Relaxed structures: Fd-3m MgAl2O4(100) on I-42m Ag2ZnSnS4(001)

1 cell of MgAl2O4(100) on 1 of Ag2ZnSnS4(001), with [011] along [100]; the film is strained by −4.4% and −4.4% in the plane and +4.7% along its normal. The learned potential PET-MAD placed the film on the substrate, for up to three pairs of terminations. DFT then relaxed up to 6 Å on each side of the interface, with the rest of the substrate held and the rest of the film rigid, and the same atoms of each slab alone.

The interface (8 Ag, 18 Al, 9 Mg, 36 O, 16 S, 4 Sn and 4 Zn atoms), relaxed in r2SCAN+rVV10:
95
Lattice="5.4507 0 0 0 5.4507 0 0 0 56" pbc="T T F"
Ag 2.716 0.005 6.803
S 1.13 1.625 7.214
S 4.308 3.839 7.21
Zn 2.724 2.728 8.601
Sn 5.448 0.004 8.66
S 4.025 1.396 10.049
S 1.421 4.066 10.049
Ag 2.725 0 11.69
Ag 0 2.725 11.69
S 1.328 1.328 13.33
S 4.122 4.122 13.33
Zn 0 0 14.728
Sn 2.725 2.725 14.728
S 4.122 1.328 16.127
S 1.328 4.122 16.127
Ag 2.725 0 17.766
Ag 0 2.725 17.766
S 1.397 1.397 19.405
S 4.054 4.054 19.405
Sn 0 0 20.804
Zn 2.725 2.725 20.804
S 4.054 1.397 22.203
S 1.397 4.054 22.203
Ag 2.725 0 23.842
Ag 0 2.725 23.842
S 1.37 1.401 25.43
S 3.934 3.89 25.492
Zn 5.418 5.321 26.383
Sn 2.544 2.518 27.244
S 1.52 4.588 28.047
S 4.414 1.15 28.065
Ag 5.042 3.365 28.764
O 1.934 1.854 29.256
Al 2.881 0.429 29.653
O 3.585 4.321 30.076
Mg 1.845 3.174 30.674
O 3.044 0.722 31.545
O 0.047 0.523 31.71
Al 4.318 4.602 31.765
O 0.181 3.241 31.89
Al 4.39 1.877 32.067
O 3.076 3.234 32.184
Mg 1.583 0.597 32.852
O 4.388 4.556 33.807
O 4.415 2.041 33.898
Al 0.31 3.331 34
Al 3.014 3.314 34.023
O 1.65 2.039 34.171
O 1.655 4.598 34.153
Mg 4.383 0.541 35.064
O 0.392 3.326 35.953
O 2.915 3.32 35.952
Al 1.654 1.961 36.117
Al 1.654 4.686 36.118
O 0.392 0.602 36.283
O 2.915 0.595 36.283
Mg 4.379 3.321 37.171
O 1.657 1.856 38.062
O 1.651 4.785 38.063
Al 0.291 0.596 38.227
Al 3.016 0.595 38.227
O 4.382 1.857 38.391
O 4.377 4.785 38.391
Mg 1.653 3.32 39.282
O 0.189 0.595 40.171
O 3.118 0.601 40.172
Al 4.379 1.961 40.336
Al 4.379 4.686 40.335
O 0.189 3.32 40.501
O 3.118 3.327 40.501
Mg 1.653 0.596 41.39
O 4.376 2.06 42.282
O 4.383 4.582 42.28
Al 0.291 3.32 42.446
Al 3.016 3.321 42.445
O 1.651 2.06 42.61
O 1.657 4.582 42.61
Mg 4.434 0.589 43.497
O 0.383 3.322 44.396
O 2.92 3.317 44.389
Al 1.633 1.972 44.528
Al 1.655 4.687 44.558
O 0.427 0.615 44.743
O 2.929 0.658 44.666
Mg 4.381 3.175 45.645
O 1.752 4.749 46.419
Al 3.094 0.625 46.483
O 1.719 1.818 46.748
O 4.298 4.726 46.804
Al 0.388 0.497 46.877
O 4.468 1.713 46.906
Mg 1.782 3.482 47.947
Al 4.453 4.312 48.555
O 0.544 5.011 48.601
O 3.163 3.55 49.218

The strained slab of Fd-3m MgAl2O4(100) alone (18 Al, 9 Mg and 36 O atoms), relaxed in r2SCAN+rVV10:
63
Lattice="5.4507 0 0 0 5.4507 0 0 0 33.6" pbc="T T F"
O 1.907 1.808 6.855
Al 2.687 0.522 7.496
O 3.376 4.429 7.478
Mg 1.823 3.191 8.113
O 0.046 0.505 9.168
Al 4.287 4.58 9.199
O 3.064 0.672 9.265
O 0.161 3.251 9.339
Al 4.412 1.878 9.595
O 3.085 3.22 9.657
Mg 1.513 0.594 10.42
O 4.402 4.546 11.333
O 4.442 2.043 11.414
Al 0.31 3.341 11.547
Al 3.023 3.319 11.52
O 1.655 2.052 11.69
O 1.66 4.594 11.68
Mg 4.381 0.538 12.583
O 0.399 3.326 13.475
O 2.921 3.32 13.474
Al 1.661 1.96 13.639
Al 1.661 4.686 13.64
O 0.399 0.601 13.805
O 2.921 0.595 13.805
Mg 4.386 3.321 14.693
O 1.664 1.856 15.584
O 1.658 4.785 15.585
Al 0.298 0.596 15.749
Al 3.023 0.595 15.749
O 4.389 1.856 15.913
O 4.383 4.785 15.913
Mg 1.66 3.32 16.804
O 0.196 0.595 17.693
O 3.125 0.601 17.694
Al 4.386 1.96 17.858
Al 4.386 4.686 17.857
O 0.196 3.32 18.023
O 3.124 3.327 18.023
Mg 1.66 0.596 18.912
O 4.383 2.06 19.804
O 4.39 4.582 19.802
Al 0.298 3.32 19.968
Al 3.023 3.321 19.967
O 1.658 2.059 20.132
O 1.664 4.582 20.132
Mg 4.441 0.589 21.019
O 0.39 3.322 21.918
O 2.927 3.316 21.911
Al 1.64 1.972 22.05
Al 1.662 4.687 22.08
O 2.936 0.658 22.188
O 0.434 0.615 22.265
Mg 4.388 3.175 23.167
O 1.759 4.749 23.941
Al 3.101 0.625 24.005
O 1.726 1.818 24.27
O 4.305 4.726 24.326
Al 0.395 0.497 24.399
O 4.475 1.713 24.428
Mg 1.789 3.482 25.469
Al 4.46 4.311 26.078
O 0.551 5.01 26.123
O 3.17 3.549 26.74
